Relaxed structures from a DFT study of cyclo[CH2CH2CHCHCH] adsorbed on Ru(10-15)

They can include metastable forms and reference structures, such as a clean host or a free molecule. Learned potentials proposed many of the starting structures, and made any amorphous part.

A slab (C5H7Ru80), relaxed in rev-vdW-DF2 with the first 40 atoms held:
92
Lattice="12.5651 0 0 -1.1695 10.7792 0 0 0 25" pbc="T T F"
Ru 6.883 0.747 6
Ru 6.591 3.442 6
Ru 6.299 6.136 6
Ru 6.006 8.831 6
Ru 0.308 0.034 6.134
Ru 0.016 2.728 6.134
Ru -0.276 5.423 6.134
Ru -0.569 8.118 6.134
Ru 4.544 1.856 6.803
Ru 4.252 4.551 6.803
Ru 3.96 7.246 6.803
Ru 3.667 9.941 6.803
Ru 10.535 1.143 6.937
Ru 10.242 3.838 6.937
Ru 9.95 6.533 6.937
Ru 9.657 9.227 6.937
Ru 2.498 0.271 7.607
Ru 2.205 2.966 7.607
Ru 1.913 5.661 7.607
Ru 1.621 8.355 7.607
Ru 8.196 2.252 7.741
Ru 7.903 4.947 7.741
Ru 7.611 7.642 7.741
Ru 7.318 10.337 7.741
Ru 0.159 1.381 8.411
Ru -0.134 4.075 8.411
Ru -0.426 6.77 8.411
Ru -0.718 9.465 8.411
Ru 6.149 0.667 8.544
Ru 5.857 3.362 8.544
Ru 5.564 6.057 8.544
Ru 5.272 8.752 8.544
Ru 10.385 2.49 9.214
Ru 10.092 5.185 9.214
Ru 9.8 7.88 9.214
Ru 9.508 10.574 9.214
Ru 3.81 1.777 9.348
Ru 3.518 4.471 9.348
Ru 3.225 7.166 9.348
Ru 2.933 9.861 9.348
Ru 8.347 0.904 10.012
Ru 8.052 3.599 10.014
Ru 7.759 6.297 10.014
Ru 7.469 8.992 10.011
Ru 1.769 0.19 10.112
Ru 1.469 2.885 10.107
Ru 1.176 5.582 10.107
Ru 0.891 8.276 10.112
Ru 5.997 2.016 10.795
Ru 5.706 4.709 10.78
Ru 5.413 7.403 10.795
Ru 5.125 10.099 10.793
Ru 11.969 1.298 10.934
Ru 11.677 3.991 10.931
Ru 11.384 6.69 10.932
Ru 11.094 9.385 10.934
Ru 3.626 3.113 11.619
Ru 3.332 5.823 11.618
Ru 3.931 0.434 11.66
Ru 9.627 2.407 11.744
Ru 9.329 5.103 11.743
Ru 9.041 7.799 11.745
Ru 3.056 8.503 11.66
Ru 8.755 10.493 11.741
Ru 1.58 1.534 12.323
Ru 1.287 4.228 12.311
Ru 0.99 6.923 12.324
Ru 0.704 9.617 12.326
Ru 7.544 0.825 12.471
Ru 7.292 3.512 12.457
Ru 6.997 6.219 12.457
Ru 6.668 8.898 12.471
Ru 11.892 2.656 13.079
Ru 11.596 5.345 13.077
Ru 11.304 8.043 13.077
Ru 11.014 10.739 13.078
Ru 4.444 10.025 13.224
Ru 5.311 1.923 13.26
Ru 5.01 4.633 13.289
Ru 4.721 7.346 13.26
H 2.737 3.179 15.036
H 2.478 5.551 15.031
C 4.916 3.454 15.177
C 4.663 5.757 15.179
C 5.649 4.7 15.295
H 5.436 2.503 15.436
H 4.965 6.799 15.437
H 6.713 4.816 15.498
C 3.486 3.679 15.67
C 3.316 5.228 15.669
H 3.377 3.27 16.691
H 3.116 5.605 16.688

A slab (C5H7Ru80), relaxed in rev-vdW-DF2 with the first 40 atoms held:
92
Lattice="12.5651 0 0 -1.1695 10.7792 0 0 0 25" pbc="T T F"
Ru 6.883 0.747 6
Ru 6.591 3.442 6
Ru 6.299 6.136 6
Ru 6.006 8.831 6
Ru 0.308 0.034 6.134
Ru 0.016 2.728 6.134
Ru -0.276 5.423 6.134
Ru -0.569 8.118 6.134
Ru 4.544 1.856 6.803
Ru 4.252 4.551 6.803
Ru 3.96 7.246 6.803
Ru 3.667 9.941 6.803
Ru 10.535 1.143 6.937
Ru 10.242 3.838 6.937
Ru 9.95 6.533 6.937
Ru 9.657 9.227 6.937
Ru 2.498 0.271 7.607
Ru 2.205 2.966 7.607
Ru 1.913 5.661 7.607
Ru 1.621 8.355 7.607
Ru 8.196 2.252 7.741
Ru 7.903 4.947 7.741
Ru 7.611 7.642 7.741
Ru 7.318 10.337 7.741
Ru 0.159 1.381 8.411
Ru -0.134 4.075 8.411
Ru -0.426 6.77 8.411
Ru -0.718 9.465 8.411
Ru 6.149 0.667 8.544
Ru 5.857 3.362 8.544
Ru 5.564 6.057 8.544
Ru 5.272 8.752 8.544
Ru 10.385 2.49 9.214
Ru 10.092 5.185 9.214
Ru 9.8 7.88 9.214
Ru 9.508 10.574 9.214
Ru 3.81 1.777 9.348
Ru 3.518 4.471 9.348
Ru 3.225 7.166 9.348
Ru 2.933 9.861 9.348
Ru 8.349 0.904 10.01
Ru 8.055 3.597 10.007
Ru 7.762 6.299 10.008
Ru 7.471 8.993 10.01
Ru 1.765 0.191 10.121
Ru 1.476 2.886 10.119
Ru 1.175 5.58 10.114
Ru 0.891 8.275 10.119
Ru 6.003 2.014 10.796
Ru 5.71 4.71 10.794
Ru 5.418 7.405 10.794
Ru 5.126 10.101 10.795
Ru 11.679 3.983 10.938
Ru 11.384 6.7 10.938
Ru 11.965 1.299 10.954
Ru 11.089 9.382 10.954
Ru 3.925 0.426 11.644
Ru 3.636 3.118 11.645
Ru 3.341 5.815 11.648
Ru 3.049 8.514 11.645
Ru 9.624 2.412 11.729
Ru 9.325 5.101 11.707
Ru 9.04 7.794 11.728
Ru 8.749 10.492 11.742
Ru 1.572 1.536 12.33
Ru 1.317 4.219 12.31
Ru 1.022 6.939 12.31
Ru 0.695 9.613 12.331
Ru 7.549 0.821 12.473
Ru 7.253 3.515 12.472
Ru 6.961 6.21 12.472
Ru 6.671 8.903 12.472
Ru 11.896 2.667 13.122
Ru 11.621 5.352 13.145
Ru 11.313 8.03 13.122
Ru 11.021 10.74 13.09
Ru 5.321 1.94 13.231
Ru 5.03 4.637 13.23
Ru 4.735 7.332 13.23
Ru 4.443 10.025 13.231
H 8.971 6.244 14.843
H 9.233 3.877 14.855
C 11.408 4.154 15.042
C 11.151 6.46 15.047
C -0.43 5.402 15.181
H 11.929 3.209 15.324
H 11.449 7.496 15.331
H 0.625 5.519 15.429
C 9.969 4.376 15.504
C 9.794 5.924 15.501
H 9.837 3.967 16.522
H 9.566 6.296 16.515

A slab (C5H7Ru80), relaxed in rev-vdW-DF2 with the first 40 atoms held:
92
Lattice="12.5651 0 0 -1.1695 10.7792 0 0 0 25" pbc="T T F"
Ru 6.883 0.747 6
Ru 6.591 3.442 6
Ru 6.299 6.136 6
Ru 6.006 8.831 6
Ru 0.308 0.034 6.134
Ru 0.016 2.728 6.134
Ru -0.276 5.423 6.134
Ru -0.569 8.118 6.134
Ru 4.544 1.856 6.803
Ru 4.252 4.551 6.803
Ru 3.96 7.246 6.803
Ru 3.667 9.941 6.803
Ru 10.535 1.143 6.937
Ru 10.242 3.838 6.937
Ru 9.95 6.533 6.937
Ru 9.657 9.227 6.937
Ru 2.498 0.271 7.607
Ru 2.205 2.966 7.607
Ru 1.913 5.661 7.607
Ru 1.621 8.355 7.607
Ru 8.196 2.252 7.741
Ru 7.903 4.947 7.741
Ru 7.611 7.642 7.741
Ru 7.318 10.337 7.741
Ru 0.159 1.381 8.411
Ru -0.134 4.075 8.411
Ru -0.426 6.77 8.411
Ru -0.718 9.465 8.411
Ru 6.149 0.667 8.544
Ru 5.857 3.362 8.544
Ru 5.564 6.057 8.544
Ru 5.272 8.752 8.544
Ru 10.385 2.49 9.214
Ru 10.092 5.185 9.214
Ru 9.8 7.88 9.214
Ru 9.508 10.574 9.214
Ru 3.81 1.777 9.348
Ru 3.518 4.471 9.348
Ru 3.225 7.166 9.348
Ru 2.933 9.861 9.348
Ru 8.348 0.904 10.007
Ru 8.055 3.601 10.005
Ru 7.764 6.297 10.007
Ru 7.474 8.991 10.012
Ru 1.767 0.196 10.118
Ru 1.472 2.883 10.111
Ru 1.18 5.583 10.111
Ru 0.891 8.271 10.118
Ru 6.002 2.017 10.794
Ru 5.71 4.71 10.792
Ru 5.416 7.403 10.793
Ru 5.125 10.101 10.793
Ru 11.972 1.299 10.949
Ru 11.68 3.993 10.946
Ru 11.388 6.688 10.95
Ru 11.09 9.383 10.939
Ru 3.925 0.425 11.647
Ru 3.638 3.117 11.641
Ru 3.344 5.819 11.643
Ru 3.048 8.512 11.645
Ru 9.646 2.408 11.715
Ru 9.354 5.106 11.715
Ru 9.046 7.793 11.744
Ru 8.752 10.497 11.744
Ru 1.587 1.536 12.331
Ru 1.303 4.231 12.313
Ru 1.003 6.924 12.33
Ru 0.702 9.617 12.324
Ru 7.547 0.818 12.468
Ru 7.253 3.515 12.467
Ru 6.963 6.213 12.468
Ru 6.672 8.905 12.471
Ru 11.937 2.655 13.147
Ru 11.649 5.358 13.149
Ru 11.296 8.06 13.091
Ru 11.006 10.72 13.09
Ru 5.326 1.942 13.23
Ru 5.033 4.637 13.225
Ru 4.739 7.33 13.23
Ru 4.445 10.026 13.231
H 9.133 2.534 14.733
H 8.904 4.903 14.714
C 11.283 2.746 15.167
C 11.987 4.018 15.151
C 11.047 5.127 15.172
H 0.468 4.122 15.442
C 9.806 3.021 15.458
C 9.651 4.566 15.452
H 11.759 1.896 15.672
H 11.347 6.049 15.684
H 9.552 2.604 16.448
H 9.303 4.933 16.433

A slab (C5H7Ru80), relaxed in rev-vdW-DF2 with the first 40 atoms held:
92
Lattice="12.5651 0 0 -1.1695 10.7792 0 0 0 25" pbc="T T F"
Ru 6.883 0.747 6
Ru 6.591 3.442 6
Ru 6.299 6.136 6
Ru 6.006 8.831 6
Ru 0.308 0.034 6.134
Ru 0.016 2.728 6.134
Ru -0.276 5.423 6.134
Ru -0.569 8.118 6.134
Ru 4.544 1.856 6.803
Ru 4.252 4.551 6.803
Ru 3.96 7.246 6.803
Ru 3.667 9.941 6.803
Ru 10.535 1.143 6.937
Ru 10.242 3.838 6.937
Ru 9.95 6.533 6.937
Ru 9.657 9.227 6.937
Ru 2.498 0.271 7.607
Ru 2.205 2.966 7.607
Ru 1.913 5.661 7.607
Ru 1.621 8.355 7.607
Ru 8.196 2.252 7.741
Ru 7.903 4.947 7.741
Ru 7.611 7.642 7.741
Ru 7.318 10.337 7.741
Ru 0.159 1.381 8.411
Ru -0.134 4.075 8.411
Ru -0.426 6.77 8.411
Ru -0.718 9.465 8.411
Ru 6.149 0.667 8.544
Ru 5.857 3.362 8.544
Ru 5.564 6.057 8.544
Ru 5.272 8.752 8.544
Ru 10.385 2.49 9.214
Ru 10.092 5.185 9.214
Ru 9.8 7.88 9.214
Ru 9.508 10.574 9.214
Ru 3.81 1.777 9.348
Ru 3.518 4.471 9.348
Ru 3.225 7.166 9.348
Ru 2.933 9.861 9.348
Ru 8.344 0.904 10.004
Ru 8.053 3.605 10.008
Ru 7.763 6.296 10.008
Ru 7.471 8.989 10.005
Ru 1.768 0.189 10.119
Ru 1.474 2.886 10.117
Ru 1.185 5.577 10.117
Ru 0.893 8.278 10.117
Ru 6.003 2.016 10.794
Ru 5.711 4.709 10.794
Ru 5.419 7.406 10.794
Ru 5.127 10.099 10.795
Ru 11.673 3.991 10.939
Ru 11.379 6.688 10.934
Ru 11.094 9.381 10.936
Ru 11.976 1.305 10.951
Ru 3.932 0.424 11.641
Ru 3.341 5.817 11.644
Ru 3.05 8.509 11.647
Ru 9.617 2.405 11.707
Ru 3.638 3.124 11.65
Ru 9.335 5.108 11.736
Ru 9.043 7.803 11.738
Ru 8.748 10.485 11.723
Ru 1.616 1.531 12.315
Ru 1.296 4.246 12.32
Ru 0.989 6.909 12.32
Ru 0.711 9.614 12.321
Ru 7.548 0.819 12.472
Ru 7.257 3.517 12.472
Ru 6.962 6.21 12.472
Ru 6.675 8.905 12.47
Ru 11.603 5.373 13.083
Ru 11.297 8.026 13.082
Ru 11.066 10.725 13.141
Ru 5.325 1.942 13.229
Ru 11.862 2.641 13.156
Ru 5.028 4.639 13.231
Ru 4.735 7.331 13.23
Ru 4.447 10.025 13.229
H 10.4 2.56 14.284
H 9.602 0.521 15.039
C 0.312 0.785 15.156
C -0.093 2.195 15.152
C 10.558 10.72 15.243
C 10.981 2.237 15.297
H 1.335 0.474 15.373
C 10.516 0.796 15.59
H 0.55 2.958 15.596
H 10.621 9.702 15.64
H 10.599 3.019 15.968
H 10.296 0.698 16.67

A slab (C5H7Ru80), relaxed in rev-vdW-DF2 with the first 40 atoms held:
92
Lattice="12.5651 0 0 -1.1695 10.7792 0 0 0 25" pbc="T T F"
Ru 6.883 0.747 6
Ru 6.591 3.442 6
Ru 6.299 6.136 6
Ru 6.006 8.831 6
Ru 0.308 0.034 6.134
Ru 0.016 2.728 6.134
Ru -0.276 5.423 6.134
Ru -0.569 8.118 6.134
Ru 4.544 1.856 6.803
Ru 4.252 4.551 6.803
Ru 3.96 7.246 6.803
Ru 3.667 9.941 6.803
Ru 10.535 1.143 6.937
Ru 10.242 3.838 6.937
Ru 9.95 6.533 6.937
Ru 9.657 9.227 6.937
Ru 2.498 0.271 7.607
Ru 2.205 2.966 7.607
Ru 1.913 5.661 7.607
Ru 1.621 8.355 7.607
Ru 8.196 2.252 7.741
Ru 7.903 4.947 7.741
Ru 7.611 7.642 7.741
Ru 7.318 10.337 7.741
Ru 0.159 1.381 8.411
Ru -0.134 4.075 8.411
Ru -0.426 6.77 8.411
Ru -0.718 9.465 8.411
Ru 6.149 0.667 8.544
Ru 5.857 3.362 8.544
Ru 5.564 6.057 8.544
Ru 5.272 8.752 8.544
Ru 10.385 2.49 9.214
Ru 10.092 5.185 9.214
Ru 9.8 7.88 9.214
Ru 9.508 10.574 9.214
Ru 3.81 1.777 9.348
Ru 3.518 4.471 9.348
Ru 3.225 7.166 9.348
Ru 2.933 9.861 9.348
Ru 8.344 0.91 10.004
Ru 8.06 3.602 10.011
Ru 7.761 6.292 10.003
Ru 7.467 8.989 10.003
Ru 1.766 0.191 10.121
Ru 1.478 2.885 10.114
Ru 1.187 5.585 10.114
Ru 0.886 8.276 10.12
Ru 6.005 2.017 10.792
Ru 5.713 4.71 10.795
Ru 5.419 7.406 10.793
Ru 5.123 10.1 10.793
Ru 11.973 1.294 10.936
Ru 11.673 4 10.938
Ru 11.105 9.383 10.941
Ru 11.384 6.686 10.951
Ru 3.929 0.426 11.648
Ru 3.636 3.121 11.644
Ru 3.348 5.814 11.64
Ru 3.048 8.511 11.649
Ru 9.633 2.401 11.742
Ru 9.338 5.11 11.745
Ru 9.033 7.796 11.722
Ru 8.745 10.495 11.71
Ru 1.595 1.55 12.325
Ru 1.292 4.234 12.316
Ru 1.023 6.896 12.322
Ru 0.736 9.638 12.314
Ru 7.548 0.821 12.469
Ru 7.256 3.515 12.472
Ru 6.966 6.213 12.469
Ru 6.67 8.905 12.467
Ru 11.899 2.678 13.078
Ru 11.617 5.309 13.088
Ru 11.297 8.063 13.147
Ru 10.985 10.738 13.124
Ru 5.321 1.942 13.229
Ru 5.032 4.636 13.231
Ru 4.738 7.33 13.228
Ru 4.448 10.028 13.232
H -0.16 7.924 14.638
C 10.268 8.588 14.961
C 10.01 10.028 14.969
H 8.999 10.439 14.976
H 9.463 7.876 15.158
C 11.204 10.734 15.312
C -0.903 8.366 15.468
H 0.684 9.915 15.53
H 12.354 0.973 15.706
C -0.348 9.747 15.875
H -0.814 7.568 16.218
H -0.342 9.82 16.979
